Relaxed structures: In0.625Ga0.375As/In0.3125Al0.375Ga0.3125As on InP(001)

Each layer is strained to the substrate's lattice, and an alloy is one quasirandom cell.

A superlattice of the two layers (Al9As48Ga16In23), relaxed in r2SCAN:
96
Lattice="8.3226 0 0 0 8.3226 0 0 0 34.99" pbc="T T T"
In 0.025 4.191 0.706
Ga 4.139 4.187 0.671
In 0.023 8.286 0.707
In 4.135 8.291 0.711
As 6.128 4.169 2.107
As 2.2 4.193 2.182
As 6.242 8.317 2.239
As 2.078 8.3 2.313
In 6.202 2.125 3.739
In 2.125 2.125 3.798
In 2.127 6.203 3.85
In 6.201 6.2 3.752
As 8.297 2.192 5.295
As 8.288 6.134 5.315
As 4.195 2.08 5.414
As 4.205 6.244 5.436
Ga 4.209 0.005 6.785
In 8.273 0.006 6.76
Ga 4.198 4.157 6.768
Ga 8.273 4.159 6.751
As 2.073 4.16 8.027
As 2.183 0.001 8.137
As 6.235 4.159 8.205
As 6.136 0.002 8.317
In 2.115 2.12 9.64
Ga 6.2 2.118 9.641
In 2.115 6.203 9.64
Ga 6.2 6.204 9.644
As 8.219 2.08 11.028
As 8.22 6.243 11.035
As 4.26 2.192 11.153
As 4.258 6.132 11.16
In 4.206 0.005 12.611
In 8.271 0.005 12.607
Ga 4.217 4.157 12.631
In 8.284 4.157 12.601
As 2.179 4.145 14.022
As 2.078 0.017 14.119
As 6.157 4.157 14.13
As 6.239 0.006 14.23
In 2.104 6.213 15.625
In 2.104 2.11 15.686
In 6.222 6.213 15.737
In 6.224 2.112 15.754
As 0.04 6.224 17.231
As 0.02 2.102 17.289
As 4.146 2.097 17.338
As 4.122 6.227 17.283
Ga 0.028 4.19 18.628
Al 0.027 8.299 18.578
Ga 4.133 8.3 18.631
Ga 4.131 4.187 18.686
As 6.258 8.226 19.908
As 6.266 4.258 19.973
As 2.063 8.31 20.005
As 2.052 4.175 20.07
Al 2.059 2.058 21.373
In 6.274 2.058 21.4
Al 2.062 6.267 21.417
Ga 6.267 6.267 21.398
As 4.165 6.248 22.726
As 4.05 2.079 22.764
As 0.002 6.345 22.823
As 0.124 1.979 22.866
Al 0.034 0.005 24.318
In 4.127 0.001 24.323
In 0.039 4.163 24.312
In 4.126 4.163 24.315
As 6.342 0.101 25.731
As 6.246 4.062 25.827
As 1.977 8.311 25.849
As 2.079 4.168 25.947
Al 2.059 2.057 27.238
Ga 6.265 2.058 27.234
Al 2.06 6.261 27.236
In 6.269 6.268 27.231
As 0.003 2.064 28.647
As 4.161 2.053 28.586
As 4.06 6.264 28.64
As 0.112 6.256 28.706
Ga 4.131 0 30.003
Ga 0.032 4.157 30.004
Ga 4.13 4.158 29.952
Al 0.032 0 30.052
As 6.228 4.241 31.277
As 6.222 8.234 31.325
As 2.105 0.021 31.442
As 2.096 4.139 31.393
Ga 6.214 6.218 32.742
Al 2.107 2.098 32.798
In 6.218 2.095 32.778
Al 2.101 6.223 32.752
As 0 6.235 34.06
As 0.101 2.079 34.178
As 4.155 6.152 34.153
As 4.064 2.168 34.268
